Relaxed structures: amorphous SiO2/HfO2 with an oxide layer of 50% B and 50% Ta

Each slab has the added oxide between SiO2 below and HfO2 above. Learned potentials melted, quenched and relaxed it. DFT then relaxed only its middle, for up to 12 steps.

A slab (B4Hf24O112Si24Ta4), relaxed in r2SCAN:
168
Lattice="10.5 0 0 0 10.5 0 0 0 29" pbc="T T F"
O 3.696 0.195 5.112
O 1.957 2.213 5.15
O 0.95 10.071 5.199
O 6.264 9.827 5.312
O 7.103 7.134 5.485
O 8.821 9.131 5.495
Si 2.177 0.62 5.572
O 6.562 4.452 5.58
O 9.173 5.46 5.576
O 1.336 4.87 5.666
O 0.394 7.495 5.827
O 3.919 3.954 5.924
Si 7.304 8.705 5.94
Si 5.102 0.3 5.968
Si 2.313 3.588 6.016
Si 7.601 5.665 6.022
Si 10.387 9.056 5.983
O 5.554 1.892 6.088
Si 0.138 5.901 6.177
Si 5.445 3.518 6.382
O 2.238 0.575 7.18
O 10.259 9.547 7.526
O 4.855 10.169 7.453
O 2.057 3.175 7.563
O 7.612 5.646 7.645
O 6.982 8.707 7.554
O 0.058 5.784 7.791
O 5.776 3.847 7.972
Si 1.889 1.726 8.248
Si 5.565 8.991 8.318
O 4.657 7.613 8.358
O 0.335 1.472 8.644
O 2.032 7.14 8.726
Si 6.919 4.729 8.776
Si 10.296 10.442 8.854
Si 0.807 6.155 9.137
O 2.988 1.607 9.422
Si 3.51 7.121 9.365
O 8.852 0.204 9.634
O 7.902 3.728 9.553
O 6.44 5.861 9.81
O 1.368 4.818 9.875
O 3.804 5.605 9.884
O 5.795 9.188 9.93
O 0.804 9.826 10.022
O 10.308 6.894 10.169
O 3.542 8.134 10.638
Si 2.7 4.855 10.804
Si 3.213 1.834 11.008
Si 8.238 3.772 11.146
Si 8.584 0.689 11.191
Si 5.014 8.479 11.215
O 3.14 3.416 11.317
O 9.543 4.681 11.416
Si 6.767 6.103 11.369
O 4.691 1.385 11.501
O 8.54 2.273 11.535
Si 9.638 6.3 11.514
O 8.153 6.911 11.635
Si 0.916 10.336 11.584
O 7.147 0.21 11.745
O 1.964 1.079 11.707
O 7.009 4.569 11.927
O 5.622 7.107 11.867
O 9.889 0.191 12.018
O 2.432 5.828 12.063
Si 5.68 0.451 12.406
O 4.949 9.505 12.437
O 1.456 9.327 12.738
O 0.02 6.634 12.814
Si 1.456 6.094 13.307
O 5.807 0.932 13.931
O 1.349 4.704 14.122
O 2.06 7.24 14.283
Ta 1.281 9.195 14.635
O 9.962 9.038 14.772
O 1.329 0.571 15.152
O 2.643 3.121 15.292
B 2 4.324 15.261
O 6.075 3.267 15.537
O 4.571 7.02 15.621
O 7.663 8.228 15.667
Hf 5.945 1.324 15.817
O 2.916 9.125 15.816
O 6.786 5.558 15.953
O 9.133 6.157 15.972
B 5.89 4.434 16.179
B 8.159 5.272 16.261
Hf 2.694 7.013 16.316
O 7.789 0.951 16.399
Ta 2.061 1.718 16.435
O 2.051 5.139 16.357
Ta 6.078 7.73 16.436
O 0.866 7.938 16.41
O 4.02 1.159 16.544
Ta 9.453 8.053 16.486
O 5.557 9.564 16.749
O 8.327 4.127 16.964
O 0.614 2.739 17.056
O 4.931 4.56 17.123
B 8.722 0.572 17.288
O 9.291 9.851 17.376
Hf 3.705 9.785 17.575
O 2.053 0.406 17.976
O 6.209 7.255 18.205
O 3.133 7.83 18.174
O 9.068 1.503 18.332
O 9.43 7.395 18.28
O 6.145 2.139 18.444
O 2.77 2.83 18.536
Hf 7.943 3.333 18.727
Hf 0.882 3.762 18.75
Hf 4.63 3.674 18.887
O 1.356 5.613 19.117
O 9.521 4.47 19.426
O 6.548 4.584 19.463
O 4.259 10.497 19.477
O 4.097 5.35 19.805
Hf 9.784 6.485 19.939
Hf 2.396 1.101 19.951
Hf 6.054 6.481 20.032
Hf 2.717 6.869 19.973
Hf 6.042 0.88 20.078
O 7.623 10.157 20.063
Hf 9.372 0.572 20.162
O 0.78 10.492 20.218
O 0.936 2.584 20.398
O 7.923 2.222 20.53
O 4.454 2.364 20.542
O 7.913 7.167 20.516
O 0.876 7.616 20.561
O 4.488 7.74 20.567
O 2.626 1.169 22.159
O 6.131 1.169 22.159
O 9.63 1.169 22.16
O 2.634 6.42 22.159
O 6.136 6.419 22.156
O 9.631 6.418 22.158
O 2.635 3.696 22.359
O 6.137 3.698 22.356
O 9.634 3.697 22.357
O 2.634 8.948 22.353
O 6.132 8.947 22.351
O 9.634 8.947 22.353
Hf 0.883 2.585 22.645
Hf 4.386 2.587 22.643
Hf 7.884 2.584 22.645
Hf 0.884 7.836 22.64
Hf 4.383 7.835 22.639
Hf 7.883 7.835 22.638
Hf 2.635 5.171 23.745
Hf 6.137 5.174 23.743
Hf 9.634 5.171 23.745
Hf 2.632 10.422 23.744
Hf 6.132 10.419 23.742
Hf 9.632 10.421 23.744
O 0.881 1.216 24.117
O 4.38 1.218 24.115
O 7.882 1.218 24.12
O 0.885 6.466 24.114
O 4.386 6.467 24.113
O 7.883 6.47 24.116
O 0.883 4.025 24.173
O 4.387 4.027 24.17
O 7.885 4.028 24.17
O 0.883 9.276 24.166
O 4.383 9.275 24.166
O 7.881 9.276 24.163

A slab (B4Hf24O112Si24Ta4), relaxed in r2SCAN:
168
Lattice="10.5 0 0 0 10.5 0 0 0 29" pbc="T T F"
O 8.274 3.358 5.084
O 6.327 1.685 5.165
O 5.627 4.313 5.399
O 10.084 5.055 5.493
O 4.597 10.316 5.525
O 1.891 0.118 5.624
Si 6.782 3.162 5.656
O 0.167 2.249 5.798
Si 9.652 3.538 5.94
O 1.067 7.062 5.946
O 9.786 10.264 5.925
O 9.02 7.674 5.965
O 7.184 9.766 6.027
Si 5.993 0.391 6.093
O 3.303 5.57 6.24
O 3.271 8.268 6.165
Si 3.222 9.884 6.245
Si 0.534 0.724 6.327
Si 10.114 6.482 6.303
Si 8.67 9.215 6.456
Si 4.653 4.762 6.665
Si 2.508 6.942 6.657
O 6.888 3.154 7.284
O 4.352 3.371 7.501
O 9.363 3.619 7.523
O 5.704 0.952 7.617
O 5.41 5.811 7.631
O 3.261 10.345 7.797
O 9.987 6.098 7.895
O 0.81 0.624 7.957
Si 5.638 2.513 8.09
O 8.748 9.251 8.077
O 2.224 7.022 8.25
Si 9.175 4.836 8.562
O 6.569 7.898 8.575
Si 2.168 0.381 8.847
O 7.698 5.417 8.826
Si 6.348 6.304 8.831
Si 7.77 8.765 9.261
O 5.8 2.882 9.636
O 2.726 1.591 9.73
Si 1.945 7.825 9.681
O 1.912 9.536 9.758
O 9.948 4.482 9.911
O 7.205 10.085 9.952
O 5.576 5.628 10.149
O 0.497 7.474 10.304
O 8.447 7.723 10.308
Si 5.391 4.09 10.681
O 3.063 7.665 10.832
O 3.808 3.753 11.005
O 4.761 10.281 10.967
Si 2.727 2.521 11.084
O 1.177 2.967 11.187
Si 10.238 3.692 11.273
Si 9.746 7.852 11.271
Si 6.334 10.412 11.267
O 8.947 2.758 11.49
O 6.852 1.325 11.825
O 6.428 3.855 11.929
Hf 3.217 9.379 11.855
O 9.627 9.358 11.852
O 3.181 1.571 12.329
Si 7.526 2.688 12.276
O 6.704 9.303 12.414
O 10.333 4.673 12.507
O 9.836 6.979 12.639
O 1.489 9.866 12.777
B 10.342 5.83 13.228
O 4.133 8.826 13.479
Ta 10.276 9.985 13.552
O 10.069 1.342 13.837
O 5.279 0.711 13.917
O 7.9 2.766 13.871
Ta 5.848 9.29 14.081
Ta 3.733 1.849 14.22
O 2.34 3.228 14.266
O 0.352 5.819 14.486
O 8.44 9.572 14.52
O 6.136 7.448 14.576
Si 9.098 2.242 14.837
O 2.946 0.472 15.118
O 0.405 9.414 15.232
O 5.973 5.225 15.37
O 4.656 2.956 15.497
Hf 1.385 4.435 15.474
B 6.385 6.527 15.532
O 9.916 3.341 15.708
O 2.896 5.672 15.718
O 6.393 9.871 15.937
O 8.65 1.168 16.007
Si 7.984 10.17 15.961
Si 5.713 3.896 16.225
Hf 1.567 10.455 16.411
O 1.332 1.931 16.548
B 3.296 6.673 16.506
O 2.914 7.986 16.518
O 7.053 3.018 16.552
O 6.992 6.912 16.689
O 8.323 9.635 17.505
O 1.142 4.417 17.66
O 4.097 6.351 17.669
Hf 0.003 2.677 17.764
O 5.424 4.116 17.863
O 2.56 10.005 18.058
O 0.139 0.487 18.189
O 8.659 4.322 18.21
Hf 7.003 8.086 18.199
O 5.133 8.939 18.448
Ta 7.206 3.017 18.456
Hf 3.173 8.038 18.57
O 1.332 7.21 18.772
O 6.138 1.486 18.857
O 8.749 1.877 18.967
O 8.776 7.478 19.025
O 1.448 2.367 19.383
Hf 4.972 5.399 19.445
Hf 8.905 10.383 19.355
Hf 1.585 5.462 19.478
O 6.508 6.599 19.523
Hf 5.127 0.024 19.676
Hf 1.641 0.259 19.666
B 2.786 2.626 19.681
Hf 8.52 5.671 19.687
O 3.516 1.496 19.82
O 3.236 3.911 19.945
O 3.431 6.497 20.009
O 7.026 9.637 20.04
O 6.81 4.122 20.073
O 10.342 4.743 20.171
O 3.293 9.433 20.233
O 0 9.614 20.225
O 1.64 0.19 21.795
O 5.141 0.194 21.797
O 8.632 0.194 21.796
O 1.641 5.441 21.8
O 5.142 5.445 21.801
O 8.633 5.446 21.802
O 1.644 2.915 21.991
O 5.145 2.917 21.996
O 8.643 2.918 21.994
O 1.643 8.164 21.993
O 5.143 8.166 21.997
O 8.642 8.167 21.994
Hf 3.394 4.03 22.282
Hf 6.893 4.035 22.285
Hf 10.394 4.03 22.282
Hf 3.395 9.279 22.279
Hf 6.893 9.284 22.282
Hf 10.394 9.278 22.278
Hf 1.644 1.442 23.378
Hf 5.144 1.444 23.382
Hf 8.642 1.445 23.38
Hf 1.643 6.693 23.383
Hf 5.144 6.694 23.386
Hf 8.642 6.695 23.385
O 10.391 0.149 23.748
O 3.393 0.148 23.75
O 6.891 0.15 23.758
O 3.393 2.589 23.808
O 6.894 2.592 23.808
O 10.395 2.59 23.807
O 3.393 5.399 23.756
O 6.891 5.401 23.764
O 10.392 5.399 23.753
O 3.393 7.841 23.81
O 6.894 7.843 23.811
O 10.394 7.841 23.808

A slab (B4Hf24O112Si24Ta4), relaxed in r2SCAN:
168
Lattice="10.5 0 0 0 10.5 0 0 0 30" pbc="T T F"
O 10.432 10.447 5.392
O 2.629 0.649 5.492
O 0.204 5.222 5.49
O 7.85 9.579 5.515
O 2.8 4.302 5.609
O 0.784 2.546 5.67
O 5.471 4.987 5.721
O 8.093 5.905 5.681
O 9.876 7.841 5.843
O 6.049 7.687 5.874
O 5.212 10.276 5.889
Si 1.084 0.961 5.973
Si 1.238 4.073 6.071
Si 9.383 9.387 6.085
O 4.524 2.376 6.205
Si 6.55 6.152 6.188
Si 9.622 6.257 6.19
Si 4.257 4.004 6.304
Si 6.425 9.243 6.273
Si 4.026 0.804 6.361
O 1.032 0.646 7.561
O 1.184 4.244 7.683
O 9.28 9.691 7.69
O 6.723 6.075 7.782
O 9.85 6.064 7.809
O 3.598 0.367 7.894
O 4.113 4.438 7.862
O 6.734 9.429 7.875
Si 8.024 10.09 8.638
Si 2.177 0.593 8.683
O 7.815 1.216 8.729
Si 0.467 5.274 8.703
O 5.628 2.714 9.008
Si 6.255 6.412 9.229
O 2.249 2.032 9.328
Si 4.703 4.002 9.291
O 5.109 7.547 9.279
O 1.757 6.087 9.396
O 1.897 9.919 9.744
Si 6.887 2.086 9.803
O 5.642 5.114 9.932
O 7.52 6.765 10.145
O 10.196 5.396 10.196
O 8.232 9.561 10.184
O 3.631 3.833 10.471
O 7.794 3.209 10.568
Si 2.487 2.756 10.719
Si 0.934 6.331 10.828
Si 4.704 8.065 10.753
O 4.965 9.649 10.784
O 6.15 1.342 11.031
O 0.621 7.945 10.982
O 3.141 7.869 11.017
Si 1.91 8.937 11.028
O 1.099 3.458 11.071
Si 7.166 6.716 11.729
Si 8.289 9.293 11.803
Si 5.645 0.094 11.897
O 2.911 1.763 11.878
O 5.641 7.314 11.867
Si 7.917 3.796 12.083
O 7.206 5.227 12.338
O 1.511 5.922 12.302
O 8.276 7.745 12.309
O 10.457 1.637 12.417
O 2.093 9.818 12.367
Si 0.317 3.227 12.457
O 9.451 4.051 12.48
O 6.977 9.933 12.506
O 9.557 9.997 12.514
Si 2.925 0.582 12.97
O 4.548 0.295 13.082
B 9.796 0.693 13.092
O 7.381 2.664 13.157
O 1.232 3.681 13.673
Ta 1.956 5.428 14.15
O 2.252 0.994 14.339
O 9.356 0.964 14.409
O 3.606 4.785 14.627
O 2.246 7.266 14.819
O 6.615 0.613 15.038
Ta 7.772 2.207 14.983
O 8.221 4.042 15.247
O 6.182 5.208 15.431
O 4.126 2.149 15.582
B 7.51 5.119 15.765
O 0.929 5.21 15.75
O 1.209 9.863 15.966
Hf 4.764 4.086 16.125
O 3.943 9.79 16.095
Hf 9.871 0.14 16.321
Ta 5.193 0.704 16.273
Hf 2.286 1.23 16.331
O 1.392 2.923 16.288
O 6.357 2.643 16.412
Hf 2.442 8.319 16.395
B 0.973 4.17 16.646
O 8.724 1.803 16.693
O 8.056 5.908 16.706
O 8.598 9.383 16.897
O 3.582 4.748 17.641
O 3.743 7.196 17.601
O 3.787 1.258 17.825
O 6.217 0.463 17.92
O 0.566 0.802 17.864
O 0.637 4.403 17.931
O 1.058 7.901 17.927
O 6.096 4.384 18.212
B 3.666 5.982 18.22
Hf 7.413 2.525 18.283
O 6.612 7.789 18.438
Hf 7.543 5.887 18.623
Hf 7.638 9.562 18.635
O 8.546 3.972 19.067
O 8.495 1.001 19.238
O 9.353 6.428 19.354
O 3.858 9.478 19.493
O 3.953 6.004 19.58
Ta 0.291 7.771 19.586
O 9.312 9.098 19.586
Hf 10.409 0.658 19.733
Hf 4.6 0.858 19.692
Hf 10.407 4.439 19.692
Hf 4.959 7.9 19.668
O 6.073 2.355 19.781
Hf 4.81 4.035 19.901
O 3.574 2.535 20.19
O 1.163 6.104 20.18
O 0.596 2.515 20.272
O 1.116 9.485 20.265
O 6.296 9.652 20.251
O 6.515 6.017 20.402
O 5.013 7.839 21.701
O 10.325 4.439 21.834
O 10.309 0.633 21.913
O 5.045 4.417 21.853
O 10.344 7.721 21.895
O 5.154 0.828 22.029
O 2.42 4.332 22.031
O 2.342 7.794 21.971
O 2.36 0.676 22.117
Hf 1.52 2.54 22.258
O 7.615 4.032 22.32
Hf 1.313 5.994 22.277
Hf 1.231 9.49 22.341
Hf 6.346 9.489 22.264
Hf 6.556 5.859 22.448
O 7.591 7.884 22.491
O 7.665 0.4 22.916
Hf 6.467 2.337 23.407
Hf 3.83 7.767 23.386
Hf 9.194 4.218 23.505
Hf 3.949 4.468 23.54
Hf 9.252 7.559 23.542
Hf 3.882 0.581 23.638
Hf 9.427 0.881 23.637
O 3.106 2.545 23.709
O 0.19 2.544 23.784
O -0.001 5.97 23.846
O 5.178 6.297 23.822
O 5.125 9.304 23.834
O 2.686 6.085 23.875
O 2.575 9.427 23.947
O 8.059 5.91 23.965
O 10.098 9.455 23.99
O 8.277 2.49 24.346
O 5.638 3.823 24.326
O 5.407 1.271 24.646

A slab (B4Hf24O112Si24Ta4), relaxed in r2SCAN:
168
Lattice="10.5 0 0 0 10.5 0 0 0 29" pbc="T T F"
O 8.019 7.15 5.088
O 6.321 9.27 5.194
O 5.318 6.712 5.34
O 8.17 0.663 5.544
O 4.869 4.063 5.481
O 5.598 1.404 5.716
O 0.346 6.641 5.736
Si 6.573 7.713 5.666
O 3.066 2.214 5.894
Si 6.651 0.181 5.981
O 2.818 5.676 5.987
O 0.367 1.914 6.132
Si 4.449 5.534 6.081
Si 9.285 6.987 6.127
Si 4.62 2.615 6.213
O 8.524 3.012 6.313
Si 9.27 1.555 6.409
O 1.88 10.378 6.459
Si 1.857 1.486 6.691
Si 1.638 6.504 6.737
O 9.398 8.479 6.779
O 8.886 5.684 7.009
O 2.342 7.92 7.057
O 6.735 7.722 7.286
Si 8.494 4.187 7.426
O 6.513 10.289 7.579
O 9.37 0.597 7.732
O 4.791 5.529 7.676
Si 1.972 9.331 7.692
O 4.869 2.918 7.815
Si 9.541 9.507 8.035
O 7.057 4.287 8.126
O 1.124 5.967 8.204
O 2.27 1.735 8.279
Si 6.81 8.898 8.396
O 9.59 3.572 8.454
Si 5.484 4.293 8.47
O 0.569 9.319 8.528
O 3.149 9.835 8.684
O 8.326 9.035 9.018
Si 2.87 0.732 9.465
O 5.721 8.735 9.561
Si 1.152 6.256 9.827
O 4.232 1.41 10.013
Si 9.842 4.039 10.011
O 5.072 4.112 10.005
O 10.148 5.648 10.18
O 1.623 7.76 10.207
O 1.97 0.072 10.687
O 0.592 3.255 10.695
O 2.145 5.321 10.717
Si 4.567 2.779 10.828
O 8.493 3.649 10.848
Si 5.342 8.61 11.127
Si 2.122 8.995 11.202
O 5.713 7.026 11.436
O 3.755 8.807 11.432
O 3.165 3.095 11.534
Si 1.815 3.95 11.534
O 5.746 2.537 11.87
O 6.354 9.548 11.977
Ta 7.529 3.076 12.34
O 7.862 1.23 12.378
O 9.057 9.49 12.4
O 1.159 8.795 12.482
O 6.674 4.884 12.699
Si 6.078 6.311 12.803
Si 7.635 10.172 12.782
O 1.45 4.135 13.094
Si 10.316 9.095 13.384
O 8.587 3.395 13.857
O 5.811 7.194 14.039
B 2.018 3.62 14.244
O 9.707 7.864 14.243
O 2.453 2.312 14.273
O 7.341 10.075 14.373
O 0.26 10.261 14.422
B 3.686 1.725 14.462
O 4.796 2.498 14.527
O 3.847 0.368 14.61
O 8.912 5.641 15.185
O 2.057 4.493 15.302
Si 8.716 4.054 15.365
O 5.212 5.141 15.401
B 3.883 9.886 15.559
O 3.503 7.146 15.883
O 5.098 9.254 15.928
O 7.372 3.669 16.146
Ta 5.298 6.903 16.051
Ta 9.205 7.321 16.083
O 2.698 9.535 16.148
Hf 5.407 3.384 16.153
O 9.939 3.387 16.187
O 7.195 7.781 16.191
Ta 7.057 9.854 16.264
Hf 0.648 10.042 16.342
O 6.577 1.208 16.485
O 0.554 7.87 16.489
O 9.007 9.432 16.524
B 2.54 4.413 16.578
O 3.357 3.328 16.923
O 1.13 1.325 17.234
O 2.23 5.371 17.52
Hf 2.433 7.763 17.504
O 8.977 6.305 17.719
O 5.2 6.282 17.837
Hf 10.083 2.475 17.901
O 8.72 1.004 18.121
O 4.721 1.22 18.247
O 1.367 9.526 18.249
O 5.8 3.613 18.29
O 6.741 9.713 18.296
Hf 6.859 1.914 18.389
Hf 2.819 2.067 18.631
O 3.877 8.697 18.671
O 8.455 3.438 18.86
O 1.015 3.251 19.005
O 1.477 7.18 19.184
Hf 8.537 5.348 19.386
Hf 4.984 5.078 19.49
Hf 4.852 10.116 19.474
O 3.402 3.66 19.616
Hf 1.7 5.127 19.589
Hf 8.514 10.076 19.634
O 9.506 8.414 19.662
Hf 0.867 8.941 19.98
O 10.268 0.419 20.136
O 3.165 0.679 20.111
O 6.766 0.849 20.141
O 6.751 5.893 20.123
O 10.289 5.629 20.189
O 3.404 6.087 20.203
O 1.499 4.723 21.779
O 4.995 4.724 21.781
O 8.504 4.727 21.781
O 1.494 9.974 21.774
O 5.004 9.975 21.775
O 8.499 9.976 21.774
O 1.503 2.002 21.962
O 4.998 2.003 21.967
O 8.5 2.002 21.967
O 1.5 7.248 21.972
O 4.999 7.25 21.969
O 8.498 7.251 21.97
Hf 3.249 0.885 22.253
Hf 6.749 0.885 22.255
Hf 10.251 0.883 22.254
Hf 3.249 6.131 22.264
Hf 6.748 6.135 22.261
Hf 10.249 6.132 22.264
Hf 1.502 3.467 23.36
Hf 4.998 3.467 23.362
Hf 8.502 3.468 23.36
Hf 1.499 8.718 23.358
Hf 5 8.719 23.358
Hf 8.499 8.722 23.359
O 3.245 4.758 23.738
O 6.75 4.761 23.732
O 10.254 4.76 23.738
O 3.247 10.009 23.721
O 6.751 10.014 23.73
O 10.248 10.012 23.729
O 3.249 2.315 23.787
O 6.749 2.321 23.783
O 10.253 2.318 23.78
O 3.251 7.568 23.79
O 6.748 7.571 23.787
O 10.247 7.571 23.787

A slab (B4Hf24O112Si24Ta4), relaxed in r2SCAN:
168
Lattice="10.5 0 0 0 10.5 0 0 0 29" pbc="T T F"
O 5.676 0.878 5.07
O 5.989 3.707 5.202
O 4.788 8.552 5.286
O 7.83 5.786 5.478
O 5.156 6.067 5.833
O -0.001 6.681 5.925
Si 5.198 10.013 5.889
Si 5.959 2.256 5.953
Si 6.423 5.077 5.979
O 2.629 6.923 5.965
Si 4.192 7.309 6.192
O 2.158 2.069 6.347
O 1.403 4.589 6.342
Si 8.938 6.659 6.333
O 8.448 8.192 6.326
O 8.978 0.225 6.561
O 7.445 2.252 6.576
O 3.774 10.405 6.559
Si 1.363 6.176 6.665
O 10.113 2.678 6.868
O 6.44 9.789 6.911
Si 1.163 3.161 7.029
Si 3.377 1.341 7.143
O 4.737 2.256 7.053
Si 8.029 9.513 7.119
Si 8.837 1.728 7.173
O 6.666 4.734 7.573
O 8.926 6.031 7.843
O 4.245 7.67 7.79
O 1.363 6.406 8.293
O 6.693 7.176 8.414
Si 7.486 5.762 8.527
O 2.813 1.052 8.64
O 1.645 3.34 8.584
O 8.263 9.516 8.729
O 8.643 1.626 8.781
Si 5.213 7.354 9.03
Si 2.45 2.364 9.555
Si 8.377 0.307 9.694
O 5.082 5.811 9.671
O 3.842 3.15 9.82
O 7.89 5.215 9.979
Si 1.356 6.186 9.983
O 4.759 8.02 10.405
O 0.628 4.8 10.453
O 7.036 0.593 10.585
O 6.438 3.176 10.672
O 2.789 6.226 10.735
O 9.565 10.473 10.727
O 1.405 2.267 10.8
O 9.242 3.076 10.911
Si 7.865 3.923 10.913
O 0.491 7.264 10.909
Si 4.841 3.382 11.04
Si 4.392 6.391 11.085
Si 0.325 3.432 11.25
O 4.76 4.763 11.881
O 4.299 2.232 12.083
Si 6.792 0.72 12.17
Si 9.585 10.315 12.331
O 7.815 4.545 12.453
Si 0.081 7.389 12.481
O 4.839 7.018 12.583
O 9.223 6.497 12.765
O 10.232 8.932 12.784
O 10.294 1.095 12.949
O 0.474 3.587 12.871
O 8.044 10.353 12.892
O 5.571 10.456 12.858
B 8.112 5.803 13.042
O 6.866 2.089 13.085
B 3.676 2.222 13.311
O 2.455 1.672 13.517
O 1.218 7.03 13.603
Hf 6.216 3.896 13.866
O 7.103 6.034 13.932
Ta 0.721 2.189 14.203
O 4.342 2.908 14.321
Ta 5.269 7.085 14.367
Hf 6.364 0.002 14.682
O 6.33 8.59 14.716
O 4.737 5.173 14.785
O 3.555 7.676 14.858
Si 2.016 7.161 15.023
O 0.357 0.539 15.367
O 1.918 3.279 15.395
O 4.625 0.313 15.455
O 9.953 3.096 15.549
O 7.004 3.563 15.56
O 2.148 5.678 15.703
O 7.88 0.947 15.897
Ta 3.611 4.006 16.014
O 9.674 5.93 15.973
O 1.365 8.14 16.14
O 8.717 8.801 16.128
O 6.205 6.685 16.291
Ta 9.482 0 16.444
Hf 0.528 4.543 16.518
Hf 8.274 6.966 16.781
Si 4.327 0.807 16.947
O 4.289 2.454 16.897
B 5.9 5.569 17.014
Hf 8.169 2.954 17.1
O 4.668 5.112 17.312
O 2.938 0.27 17.597
O 2.305 4.024 17.712
O 6.989 5.089 17.74
O 5.581 0.238 17.835
O 9.457 1.409 17.856
O 9.664 4.12 18.03
O 10.336 9.631 18.028
Hf 1.364 8.238 18.091
O 0.758 6.479 18.462
O 7.07 2.426 18.662
O 8.664 6.925 18.683
O 3.243 8.358 18.825
O 5.368 7.299 19.382
B 4.485 8.316 19.407
Hf 2.717 3.377 19.526
Hf 2.897 0.194 19.593
Hf 10.069 0.484 19.575
Hf 6.266 0.915 19.561
O 1.44 1.681 19.585
Hf 9.826 5.463 19.561
O 4.204 1.733 19.745
Hf 6.168 5.475 19.664
O 8.107 10.447 19.951
O 4.566 4.404 20.099
O 4.728 9.545 20.107
O 1.12 9.616 20.083
O 1.082 4.372 20.176
O 8.007 4.697 20.195
O 2.842 0.502 21.772
O 6.341 0.506 21.772
O 9.834 0.507 21.773
O 2.843 5.752 21.771
O 6.34 5.755 21.771
O 9.834 5.756 21.771
O 2.846 3.227 21.963
O 6.347 3.229 21.968
O 9.846 3.231 21.969
O 2.847 8.477 21.964
O 6.347 8.48 21.969
O 9.845 8.481 21.969
Hf 1.096 4.343 22.255
Hf 4.596 4.344 22.255
Hf 8.095 4.346 22.258
Hf 1.097 9.593 22.256
Hf 4.597 9.594 22.257
Hf 8.095 9.597 22.26
Hf 2.846 1.757 23.355
Hf 6.346 1.759 23.358
Hf 9.845 1.76 23.358
Hf 2.847 7.006 23.354
Hf 6.346 7.007 23.357
Hf 9.845 7.01 23.357
O 1.093 0.464 23.725
O 4.597 0.464 23.728
O 8.091 0.467 23.733
O 1.093 5.714 23.723
O 4.596 5.713 23.727
O 8.091 5.716 23.73
O 1.099 2.905 23.782
O 4.594 2.906 23.782
O 8.097 2.909 23.784
O 1.099 8.155 23.781
O 4.596 8.155 23.783
O 8.098 8.158 23.784
